Relaxed crystal structures

GaV4Te4Se4 (F-43m), relaxed in r2SCAN+rVV10:
{"group": "F-43m", "cell": {"a": 10.678}, "sites": [["Ga", "4a", 0, 0, 0], ["V", "16e", 0.4014, 0.4014, 0.4014], ["Te", "16e", 0.1374, 0.1374, 0.1374], ["Se", "16e", 0.6268, 0.6268, 0.6268]]}

GaAl4Se8 (F-43m), relaxed in r2SCAN+rVV10:
{"group": "F-43m", "cell": {"a": 10.403}, "sites": [["Ga", "4a", 0, 0, 0], ["Al", "16e", 0.3852, 0.3852, 0.3852], ["Se", "16e", 0.1346, 0.1346, 0.1346], ["Se", "16e", 0.624, 0.624, 0.624]]}

GaAl4S8 (F-43m), relaxed in r2SCAN+rVV10:
{"group": "F-43m", "cell": {"a": 9.854}, "sites": [["Ga", "4a", 0, 0, 0], ["Al", "16e", 0.3836, 0.3836, 0.3836], ["S", "16e", 0.1344, 0.1344, 0.1344], ["S", "16e", 0.6218, 0.6218, 0.6218]]}

GaAl4Se4S4 (F-43m), relaxed in r2SCAN+rVV10:
{"group": "F-43m", "cell": {"a": 10.232}, "sites": [["Ga", "4a", 0, 0, 0], ["Al", "16e", 0.3901, 0.3901, 0.3901], ["Se", "16e", 0.1349, 0.1349, 0.1349], ["S", "16e", 0.6189, 0.6189, 0.6189]]}

GaAl4Se4S4 (F-43m), relaxed in r2SCAN+rVV10:
{"group": "F-43m", "cell": {"a": 10.044}, "sites": [["Ga", "4a", 0, 0, 0], ["Al", "16e", 0.3802, 0.3802, 0.3802], ["S", "16e", 0.1345, 0.1345, 0.1345], ["Se", "16e", 0.6269, 0.6269, 0.6269]]}

Y4GaSe8 (F-43m), relaxed in r2SCAN+rVV10:
{"group": "F-43m", "cell": {"a": 11.376}, "sites": [["Ga", "4a", 0, 0, 0], ["Y", "16e", 0.3807, 0.3807, 0.3807], ["Se", "16e", 0.1242, 0.1242, 0.1242], ["Se", "16e", 0.6247, 0.6247, 0.6247]]}

Y4GeSe8 (F-43m), relaxed in r2SCAN+rVV10:
{"group": "F-43m", "cell": {"a": 11.396}, "sites": [["Ge", "4a", 0, 0, 0], ["Y", "16e", 0.3836, 0.3836, 0.3836], ["Se", "16e", 0.1233, 0.1233, 0.1233], ["Se", "16e", 0.6246, 0.6246, 0.6246]]}

Ga4SiS8 (F-43m), relaxed in r2SCAN+rVV10:
{"group": "F-43m", "cell": {"a": 9.939}, "sites": [["Si", "4a", 0, 0, 0], ["Ga", "16e", 0.3899, 0.3899, 0.3899], ["S", "16e", 0.1274, 0.1274, 0.1274], ["S", "16e", 0.6243, 0.6243, 0.6243]]}

Al4SiS8 (F-43m), relaxed in r2SCAN+rVV10:
{"group": "F-43m", "cell": {"a": 9.794}, "sites": [["Si", "4a", 0, 0, 0], ["Al", "16e", 0.3901, 0.3901, 0.3901], ["S", "16e", 0.1297, 0.1297, 0.1297], ["S", "16e", 0.6241, 0.6241, 0.6241]]}

Mn4GaSe8 (F-43m), relaxed in r2SCAN+rVV10:
{"group": "F-43m", "cell": {"a": 10.411}, "sites": [["Ga", "4a", 0, 0, 0], ["Mn", "16e", 0.3836, 0.3836, 0.3836], ["Se", "16e", 0.1341, 0.1341, 0.1341], ["Se", "16e", 0.6232, 0.6232, 0.6232]]}

Mn4GaSe4S4 (F-43m), relaxed in r2SCAN+rVV10:
{"group": "F-43m", "cell": {"a": 10.181}, "sites": [["Ga", "4a", 0, 0, 0], ["Mn", "16e", 0.391, 0.391, 0.391], ["Se", "16e", 0.1362, 0.1362, 0.1362], ["S", "16e", 0.6201, 0.6201, 0.6201]]}

Fe4GaS8 (F-43m), relaxed in r2SCAN+rVV10:
{"group": "F-43m", "cell": {"a": 9.524}, "sites": [["Ga", "4a", 0, 0, 0], ["Fe", "16e", 0.3873, 0.3873, 0.3873], ["S", "16e", 0.1374, 0.1374, 0.1374], ["S", "16e", 0.6199, 0.6199, 0.6199]]}

Mn4GaSe4S4 (F-43m), relaxed in r2SCAN+rVV10:
{"group": "F-43m", "cell": {"a": 10.072}, "sites": [["Ga", "4a", 0, 0, 0], ["Mn", "16e", 0.379, 0.379, 0.379], ["S", "16e", 0.1327, 0.1327, 0.1327], ["Se", "16e", 0.626, 0.626, 0.626]]}
